Relaxed structures from a DFT study of an ordered monolayer of the phosphonic acid C8H19O3P (R-PO(OH)2 → RPO3* + H2, R = octyl) on bare Cu(111)

They can include metastable forms, forms that only their symmetry keeps from distorting, and reference structures, such as a clean host or a free molecule. Many lattices were held, and may come from another functional. Learned potentials proposed many of the starting structures, and made any amorphous part.

A slab (16 C, 28 Cu, 34 H, 6 O and 2 P atoms), relaxed in rev-vdW-DF2 with the first 14 atoms held:
86
Lattice="-6.2938 6.5407 0 -3.7763 -2.1802 0 0 0 36" pbc="T T F"
Cu -3.776 -0.727 1
Cu -1.259 -0.727 1
Cu -5.035 1.453 1
Cu -2.518 1.453 1
Cu -8.811 3.634 1
Cu -6.294 3.634 1
Cu -3.776 3.634 1
Cu -2.518 -1.453 3.055
Cu -6.294 0.727 3.055
Cu -3.776 0.727 3.055
Cu -1.259 0.727 3.055
Cu -7.553 2.907 3.055
Cu -5.035 2.907 3.055
Cu -6.294 5.087 3.055
Cu -6.295 2.184 5.147
Cu -3.769 2.205 5.121
Cu -5.021 4.359 5.144
Cu -3.764 -2.168 5.206
Cu -5.018 0.027 5.156
Cu -2.512 0.029 5.188
Cu -7.544 4.37 5.157
Cu -4.935 1.543 7.173
Cu -2.506 1.539 7.195
Cu -8.799 3.578 7.218
Cu -6.303 3.654 7.168
Cu -3.818 -0.709 7.253
Cu -1.305 -0.724 7.252
O -5.918 2.377 8.679
O -3.342 2.334 8.773
O -4.561 4.663 8.923
O -4.248 -0.504 9.173
O -8.138 5.457 9.186
P -7.109 1.595 9.284
Cu -6.33 5.064 9.445
P -3.117 -0.948 10.128
H -2.205 1.1 10.838
O -9.662 4.29 10.883
C -6.89 1.554 11.071
H -5.956 0.978 11.199
C -2.839 0.356 11.344
H -6.121 3.586 11.284
H -3.825 0.829 11.504
H -3.919 3.107 11.492
C -6.798 2.887 11.822
H -7.786 3.377 11.853
H -1.244 -0.539 12.49
C -2.237 -0.098 12.675
H -2.87 -0.887 13.12
H -5.259 -0.315 13.18
H -5.247 2.184 13.157
C -6.253 2.646 13.233
C -2.1 1.074 13.647
H -5.581 4.676 13.623
H -6.884 1.886 13.733
H -3.097 1.529 13.818
C -6.163 3.88 14.13
H -7.175 4.296 14.287
H -0.468 0.285 14.821
C -1.482 0.696 14.99
H -4.509 3.133 15.305
H -2.07 -0.122 15.452
H -4.597 0.514 15.485
C -5.525 3.541 15.479
C -5.175 -0.305 15.958
H -6.096 2.718 15.951
H -8.653 3.366 15.995
H -2.416 2.282 16.123
C -5.432 4.707 16.462
H -6.447 5.095 16.671
H -3.518 -1.032 17.144
C -4.545 -0.651 17.306
H -7.515 1.756 17.558
H -1.331 0.696 17.773
H -3.939 1.361 17.791
C -4.754 4.318 17.777
H -5.304 3.472 18.228
C -4.497 0.535 18.269
H -5.524 0.915 18.427
H -7.901 4.146 18.36
C -8.441 3.282 18.784
H -5.668 5.812 19.078
H -2.829 -0.155 19.498
C -3.866 0.202 19.62
H -7.912 2.974 19.7
H -4.43 -0.592 20.137
H -3.842 1.082 20.281

A slab (16 C, 28 Cu, 34 H, 6 O and 2 P atoms), relaxed in rev-vdW-DF2 with the first 14 atoms held:
86
Lattice="-6.2938 6.5407 0 -3.7763 -2.1802 0 0 0 36" pbc="T T F"
Cu -3.776 -0.727 1
Cu -1.259 -0.727 1
Cu -5.035 1.453 1
Cu -2.518 1.453 1
Cu -8.811 3.634 1
Cu -6.294 3.634 1
Cu -3.776 3.634 1
Cu -2.518 -1.453 3.055
Cu -6.294 0.727 3.055
Cu -3.776 0.727 3.055
Cu -1.259 0.727 3.055
Cu -7.553 2.907 3.055
Cu -5.035 2.907 3.055
Cu -6.294 5.087 3.055
Cu -6.301 2.181 5.098
Cu -5.015 4.363 5.129
Cu -3.746 -2.159 5.198
Cu -5.028 -0.023 5.162
Cu -2.518 0.028 5.224
Cu -3.763 2.195 5.158
Cu -7.541 4.387 5.156
Cu -5.074 1.383 7.086
Cu -6.31 3.644 7.121
Cu -1.225 -0.693 7.241
Cu -8.766 3.578 7.203
Cu -3.745 -0.689 7.337
Cu -2.554 1.499 7.317
O -5.323 2.645 8.495
O -7.975 2.581 8.885
O -2.839 2.525 9.004
O -6.997 6.092 9.176
O -3.758 -0.278 9.304
P -4.14 3.261 9.296
Cu -7.502 4.319 9.388
P -3.9 -1.536 10.184
O -8.906 4.492 10.829
H -4.925 1.937 10.968
C -4.686 3.017 11.002
H -5.653 3.553 11.081
H -2.192 1.314 11.184
C -1.286 0.814 11.558
H -1.572 -0.226 11.796
H -6.511 1.051 11.952
C -3.8 3.321 12.217
H -7.52 3.324 12.315
H -4.318 0.391 12.613
C -4.442 -0.693 12.792
H -3.424 -1.093 12.941
C -7.82 2.466 12.939
H -3.988 2.515 12.949
H -5.13 4.779 13.107
H -2.505 1.628 13.937
C -1.473 1.266 14.073
H -5.997 2.357 14.105
H -1.562 0.179 14.261
C -7.083 2.49 14.278
H -6.964 4.637 14.538
H -7.398 1.611 14.876
H -4.44 0.831 15.071
C -7.309 3.752 15.107
C -4.641 -0.234 15.3
H -8.397 3.896 15.266
H -3.652 -0.683 15.52
H -2.72 2.367 16.321
H -5.51 3.57 16.301
C -5.534 -0.317 16.537
C -6.599 3.704 16.462
H -2.014 0.808 16.738
H -6.491 5.839 16.768
H -6.934 2.805 17.017
C -6.835 4.945 17.322
H -7.923 5.078 17.472
H -4.652 1.358 17.585
C -4.917 0.303 17.789
H -3.963 -0.21 18.023
H -5.046 4.767 18.56
C -6.137 4.882 18.68
H -3.02 2.915 18.759
C -5.84 0.235 19.006
H -2.321 1.359 19.205
H -6.498 4.023 19.271
H -6.315 5.795 19.271
H -5.016 1.931 20.107
C -5.246 0.864 20.265
H -4.307 0.364 20.554
H -5.939 0.791 21.117

A slab (16 C, 28 Cu, 34 H, 6 O and 2 P atoms), relaxed in rev-vdW-DF2 with the first 14 atoms held:
86
Lattice="-6.2938 6.5407 0 -3.7763 -2.1802 0 0 0 36" pbc="T T F"
Cu -3.776 -0.727 1
Cu -1.259 -0.727 1
Cu -5.035 1.453 1
Cu -2.518 1.453 1
Cu -8.811 3.634 1
Cu -6.294 3.634 1
Cu -3.776 3.634 1
Cu -2.518 -1.453 3.055
Cu -6.294 0.727 3.055
Cu -3.776 0.727 3.055
Cu -1.259 0.727 3.055
Cu -7.553 2.907 3.055
Cu -5.035 2.907 3.055
Cu -6.294 5.087 3.055
Cu -6.281 2.18 5.136
Cu -3.765 2.207 5.129
Cu -7.55 4.364 5.143
Cu -3.769 -2.169 5.186
Cu -5.018 0.024 5.159
Cu -2.513 0.022 5.176
Cu -5.012 4.369 5.181
Cu -3.813 -0.717 7.241
Cu -1.28 -0.731 7.23
Cu -4.916 1.535 7.202
Cu -2.493 1.498 7.19
Cu -6.312 3.646 7.151
Cu -8.833 3.599 7.262
O -6.327 2.159 8.411
O -3.401 2.015 8.847
O -8.14 5.027 9.062
O -4.185 -0.701 9.174
P -7.091 1.266 9.437
Cu -6.303 4.779 9.398
O -4.659 4.053 9.765
P -3.065 -1.244 10.093
H -5.122 1.202 10.724
O -9.711 4.024 10.833
H -1.941 0.697 10.85
C -6.188 1.264 10.998
C -2.615 -0.021 11.335
H -3.559 0.51 11.549
H -2.671 2.505 11.509
H -6.143 3.39 11.481
C -6.472 2.442 11.94
H -7.558 2.534 12.112
H -7.377 5.459 12.447
C -2.036 -0.568 12.645
H -2.727 -1.312 13.077
H -4.949 -0.831 13.149
H -4.659 2.055 13.057
C -5.732 2.244 13.265
C -1.811 0.582 13.629
H -2.781 1.08 13.83
H -6.108 1.326 13.756
H -5.393 4.32 13.785
C -5.835 3.413 14.244
H -6.9 3.652 14.431
H -6.468 6.294 14.777
C -1.177 0.181 14.96
H -1.774 -0.625 15.432
H -4.255 -0.007 15.433
H -4.087 2.797 15.356
C -5.133 3.1 15.568
C -4.841 -0.813 15.92
H -5.613 2.214 16.027
H -2.076 1.792 16.086
H -8.384 2.943 16.142
C -5.121 4.244 16.581
H -6.159 4.569 16.786
H -3.184 -1.53 17.119
C -4.211 -1.144 17.272
H -3.602 0.878 17.725
H -3.411 3.507 17.676
H -1 0.212 17.752
C -4.437 3.86 17.896
C -4.165 0.06 18.215
H -4.966 2.995 18.338
H -5.193 0.444 18.357
H -7.615 3.691 18.508
C -8.155 2.818 18.915
H -5.392 5.337 19.193
H -2.505 -0.601 19.476
C -3.545 -0.245 19.579
H -7.64 2.507 19.84
H -4.113 -1.031 20.106
H -3.531 0.648 20.225

A slab (16 C, 28 Cu, 34 H, 6 O and 2 P atoms), relaxed in rev-vdW-DF2 with the first 14 atoms held:
86
Lattice="-6.2938 6.5407 0 -3.7763 -2.1802 0 0 0 36" pbc="T T F"
Cu -3.776 -0.727 1
Cu -1.259 -0.727 1
Cu -5.035 1.453 1
Cu -2.518 1.453 1
Cu -8.811 3.634 1
Cu -6.294 3.634 1
Cu -3.776 3.634 1
Cu -2.518 -1.453 3.055
Cu -6.294 0.727 3.055
Cu -3.776 0.727 3.055
Cu -1.259 0.727 3.055
Cu -7.553 2.907 3.055
Cu -5.035 2.907 3.055
Cu -6.294 5.087 3.055
Cu -5.019 -0.017 5.093
Cu -6.319 2.21 5.108
Cu -3.734 2.226 5.133
Cu -2.488 0.027 5.198
Cu -5.024 4.345 5.235
Cu -7.576 4.389 5.203
Cu -6.307 6.525 5.171
Cu -4.984 1.491 6.981
Cu -3.768 -0.685 7.133
Cu -8.884 3.601 7.229
Cu -6.399 3.573 7.205
Cu -2.504 1.507 7.283
Cu -1.254 -0.71 7.541
Cu -3.947 3.593 7.678
O -5.553 0.599 8.656
O -2.79 -0.503 8.848
O -6.81 2.772 8.976
O -5.997 5.801 8.989
O -4.342 2.658 9.465
P -5.648 1.885 9.582
P -3.316 -1.604 9.897
O -4.572 -1.204 10.587
H -7.401 4.275 10.597
H -2.624 2.52 11.115
C -8.293 4.672 11.105
C -6.018 1.359 11.258
H -1.753 -0.845 11.442
H -6.853 1.978 11.621
H -3.942 0.95 11.738
H -5.112 4.931 11.929
C -4.845 1.331 12.242
C -8.74 3.792 12.277
H -4.616 2.349 12.606
H -9.724 4.137 12.642
H -1.622 1.581 12.978
H -6.726 3.564 13.065
C -5.187 0.399 13.405
C -7.737 3.817 13.436
H -7.658 4.852 13.823
H -6.123 0.736 13.891
H -3.144 -0.037 13.964
H -4.451 4.024 14.167
C -4.088 0.272 14.455
C -8.106 2.867 14.575
H -3.883 1.262 14.908
H -5.321 5.326 14.983
H -0.828 0.455 15.095
H -6.083 2.583 15.284
C -4.447 -0.728 15.553
C -7.076 2.832 15.704
H -5.422 -0.447 15.997
H -6.971 3.845 16.139
H -2.427 -1.12 16.228
H -3.772 3.01 16.369
C -3.405 -0.839 16.663
C -7.419 1.837 16.812
H -3.254 0.157 17.122
H -4.623 4.279 17.253
H -6.435 5.881 17.287
H -5.393 1.485 17.472
C -3.789 -1.843 17.75
C -6.365 1.767 17.917
H -1.003 0.608 18.157
H -6.218 2.776 18.345
H -8.071 4.329 18.519
H -3.085 1.947 18.64
C -9.071 4.606 18.891
C -2.945 2.968 19.035
H -2.68 -0.967 19.412
H -3.884 3.259 19.534
H -9.372 3.853 19.637
H -5.93 0.745 19.801

A slab (28 Cu atoms), relaxed in rev-vdW-DF2 with the first 14 atoms held:
28
Lattice="-6.2938 6.5407 0 -3.7763 -2.1802 0 0 0 36" pbc="T T F"
Cu -3.776 -0.727 1
Cu -1.259 -0.727 1
Cu -5.035 1.453 1
Cu -2.518 1.453 1
Cu -8.811 3.634 1
Cu -6.294 3.634 1
Cu -3.776 3.634 1
Cu -2.518 -1.453 3.055
Cu -6.294 0.727 3.055
Cu -3.776 0.727 3.055
Cu -1.259 0.727 3.055
Cu -7.553 2.907 3.055
Cu -5.035 2.907 3.055
Cu -6.294 5.087 3.055
Cu -5.036 -0.002 5.143
Cu -2.51 0.001 5.142
Cu -7.558 4.349 5.139
Cu -10.053 4.359 5.143
Cu -6.303 2.176 5.165
Cu -3.785 2.207 5.159
Cu -5.013 4.355 5.167
Cu -1.282 -0.701 7.207
Cu -5.028 1.46 7.172
Cu -2.522 1.471 7.199
Cu -6.272 3.605 7.167
Cu -3.79 -0.714 7.251
Cu -8.784 3.644 7.276
Cu -6.412 5.005 9.073

A slab (8 C, 16 Cu, 17 H, 3 O and 1 P atoms), relaxed in rev-vdW-DF2 with the first 8 atoms held:
45
Lattice="5.035 0 0 2.5175 4.3604 0 0 0 36" pbc="T T F"
Cu 2.518 1.453 1
Cu 5.035 1.453 1
Cu 3.776 3.634 1
Cu 6.294 3.634 1
Cu 1.259 0.727 3.055
Cu 3.776 0.727 3.055
Cu 2.518 2.907 3.055
Cu 5.035 2.907 3.055
Cu 3.773 2.176 5.121
Cu 2.544 0.015 5.169
Cu 6.27 2.2 5.186
Cu 2.516 4.334 5.16
Cu 3.836 3.638 7.142
Cu 5.008 1.367 7.162
Cu 2.461 1.49 7.183
Cu 6.303 3.612 7.953
O 4.498 3.449 9.05
O 4.52 0.892 9.106
O 2.295 2.156 9.16
P 3.786 2.173 9.599
H 1.288 0.048 11.375
C 3.931 2.249 11.392
H 5.011 2.115 11.586
H 3.412 1.375 11.825
H 2.339 3.616 11.96
C 3.444 3.571 12
H 1.358 1.542 13.447
C 3.938 3.74 13.439
H 5.044 3.66 13.445
C 1.018 0.703 14.087
H 4.948 0.779 14.125
H 3.575 2.899 14.062
H 2.699 0.801 15.444
C 1.595 0.878 15.492
H 6.574 3.042 15.512
H 1.264 0.038 16.132
C 6.247 2.201 16.155
H 5.143 2.278 16.209
H 2.905 2.302 17.495
H 4.259 0.196 17.602
C 1.803 2.375 17.555
H 1.478 1.533 18.194
C 6.443 3.698 18.209
H 5.347 3.776 18.313
H 6.884 3.804 19.213

A slab (8 C, 16 Cu, 17 H, 3 O and 1 P atoms), relaxed in rev-vdW-DF2 with the first 8 atoms held:
45
Lattice="5.035 0 0 2.5175 4.3604 0 0 0 36" pbc="T T F"
Cu 2.518 1.453 1
Cu 5.035 1.453 1
Cu 3.776 3.634 1
Cu 6.294 3.634 1
Cu 1.259 0.727 3.055
Cu 3.776 0.727 3.055
Cu 2.518 2.907 3.055
Cu 5.035 2.907 3.055
Cu 1.265 2.179 5.124
Cu 2.491 0.013 5.178
Cu 3.799 2.197 5.178
Cu 2.52 4.33 5.155
Cu 5.101 1.396 7.14
Cu 2.548 1.521 7.187
Cu 6.235 3.607 7.155
Cu 3.796 3.606 7.938
O 5.273 0.721 9.041
O 5.587 3.781 9.103
O 3.049 1.981 9.165
P 3.813 0.697 9.596
H 5.771 1.792 11.336
C 3.967 0.598 11.387
H 6.904 3.951 11.565
H 2.958 0.614 11.835
C 4.89 1.665 11.992
H 4.375 2.645 12.003
H 0.801 0.286 13.352
C 5.342 1.277 13.401
H 2.129 2.442 13.374
C 6.302 2.273 14.048
H 4.459 1.137 14.055
H 5.805 3.258 14.155
H 2.289 0.831 15.29
C 1.777 1.806 15.411
H 3.576 3.014 15.42
H 5.95 1.61 16.078
C 2.724 2.792 16.092
H 2.202 3.757 16.244
H 3.805 1.341 17.268
C 3.253 2.285 17.434
H 5.024 3.558 17.517
H 2.4 2.027 18.087
C 4.157 3.29 18.143
H 3.612 4.222 18.366
H 4.54 2.893 19.096

A slab (8 C, 20 Cu, 17 H, 3 O and 1 P atoms), relaxed in rev-vdW-DF2 with the first 10 atoms held:
49
Lattice="-5.035 4.3604 0 -3.7763 -2.1802 0 0 0 36" pbc="T T F"
Cu -3.776 -0.727 1
Cu -1.259 -0.727 1
Cu -7.552 1.453 1
Cu -5.035 1.453 1
Cu -2.518 1.453 1
Cu -2.518 -1.453 3.055
Cu -6.294 0.727 3.055
Cu -3.776 0.727 3.055
Cu -1.259 0.727 3.055
Cu -5.035 2.907 3.055
Cu -5.029 -0.01 5.1
Cu -2.508 -0.036 5.117
Cu -3.807 2.176 5.111
Cu -5.042 4.314 5.22
Cu -6.314 2.173 5.266
Cu -2.549 1.424 7.026
Cu -3.744 -0.793 7.165
Cu -5.037 1.447 7.248
Cu -7.546 1.409 7.386
Cu -1.278 -0.73 7.497
O -4.403 0.167 8.775
O -3.096 2.367 8.951
O -1.711 0.129 9.313
P -5.594 -0.526 9.515
H -4.922 1.959 10.892
H -6.648 1.721 11.154
C -5.485 -0.106 11.265
C -5.651 1.402 11.508
H -4.502 -0.468 11.618
H -2.48 1.493 11.803
H -4.972 3.846 12.635
H -1.66 -0.801 12.904
C -5.482 1.772 12.981
H -4.474 1.47 13.329
C -5.685 3.263 13.251
H -6.197 1.189 13.594
H -3.771 -0.821 14.417
H -1.716 1.052 14.677
C -5.519 3.633 14.724
C -4.48 -1.425 15.017
H -4.506 3.34 15.064
H -6.224 3.033 15.333
H -3.845 1.044 16.212
C -4.321 -1.067 16.496
H -5.571 0.721 16.482
H -3.307 -1.357 16.831
C -4.553 0.416 16.778
H -1.248 0.504 17.094
H -4.431 0.654 17.847

A slab (8 C, 20 Cu, 17 H, 3 O and 1 P atoms), relaxed in rev-vdW-DF2 with the first 10 atoms held:
49
Lattice="-5.035 4.3604 0 -3.7763 -2.1802 0 0 0 36" pbc="T T F"
Cu -3.776 -0.727 1
Cu -1.259 -0.727 1
Cu -7.552 1.453 1
Cu -5.035 1.453 1
Cu -2.518 1.453 1
Cu -2.518 -1.453 3.055
Cu -6.294 0.727 3.055
Cu -3.776 0.727 3.055
Cu -1.259 0.727 3.055
Cu -5.035 2.907 3.055
Cu -5.035 -0.047 5.068
Cu -6.337 2.182 5.124
Cu -3.749 2.173 5.16
Cu -5.033 4.319 5.171
Cu -2.509 0.021 5.264
Cu -5.052 1.349 6.982
Cu -3.839 -0.757 7.176
Cu -1.296 -0.733 7.307
Cu -7.618 1.455 7.316
Cu -2.611 1.307 7.818
O -6.093 1.033 8.703
O -5.135 3.324 9.039
O -3.736 1.144 9.563
P -5.088 1.862 9.604
H -6.769 2.382 11.136
C -5.767 1.934 11.272
H -2.462 1.996 11.316
H -5.163 2.667 11.837
H -3.787 -0.053 11.852
C -5.853 0.587 12.005
C -4.546 0.11 12.639
H -1.334 0.209 12.783
H -6.61 0.69 12.805
H -4.145 0.904 13.299
C -4.744 -1.17 13.452
H -7.707 2.564 13.45
C -3.487 -1.64 14.183
H -1.774 1.171 14.195
H -5.275 2.805 14.324
H -3.132 -0.835 14.854
C -4.953 3.623 14.997
H -6.639 0.899 15.07
H -5.791 3.774 15.705
C -3.711 3.184 15.772
H -4.18 1.053 15.861
H -7.195 1.807 16.473
C -3.898 1.875 16.54
H -2.973 1.578 17.06
H -4.695 1.966 17.296

A slab (8 C, 20 Cu, 17 H, 3 O and 1 P atoms), relaxed in rev-vdW-DF2 with the first 10 atoms held:
49
Lattice="-5.035 4.3604 0 -3.7763 -2.1802 0 0 0 36" pbc="T T F"
Cu -3.776 -0.727 1
Cu -1.259 -0.727 1
Cu -7.552 1.453 1
Cu -5.035 1.453 1
Cu -2.518 1.453 1
Cu -2.518 -1.453 3.055
Cu -6.294 0.727 3.055
Cu -3.776 0.727 3.055
Cu -1.259 0.727 3.055
Cu -5.035 2.907 3.055
Cu -5.029 -0.036 5.112
Cu -6.31 2.178 5.112
Cu -3.77 2.167 5.092
Cu -2.526 -0.06 5.237
Cu -0.041 -0.003 5.246
Cu -5.044 1.43 7.04
Cu -2.463 1.389 7.157
Cu -7.561 1.499 7.167
Cu -3.785 -0.708 7.502
Cu -6.264 3.586 7.495
O -3.218 2.467 8.646
O -4.317 0.289 9.246
O -5.66 2.565 9.207
P -4.345 1.811 9.533
H -2.737 1.946 11.215
C -3.817 2.172 11.22
H -3.92 3.27 11.299
H -4.48 -0.608 11.728
H -5.595 1.58 12.327
C -4.497 1.471 12.396
H -3.014 -0.092 12.555
C -4.118 -0.001 12.578
H -4.203 2.014 13.312
H -0.904 -0.472 13.383
C -4.643 -0.552 13.905
H -5.746 -0.451 13.937
H -8.197 2.248 14.111
C -0.487 0.176 14.178
H -4.263 0.08 14.731
H -6.051 1.938 15.072
C -0.963 -0.316 15.547
H -2.064 -0.207 15.612
H -4.519 2.483 15.76
C -5.616 2.595 15.848
H -0.548 0.345 16.333
C -6.068 2.123 17.229
H -7.16 2.218 17.343
H -5.803 1.067 17.402
H -5.599 2.722 18.027
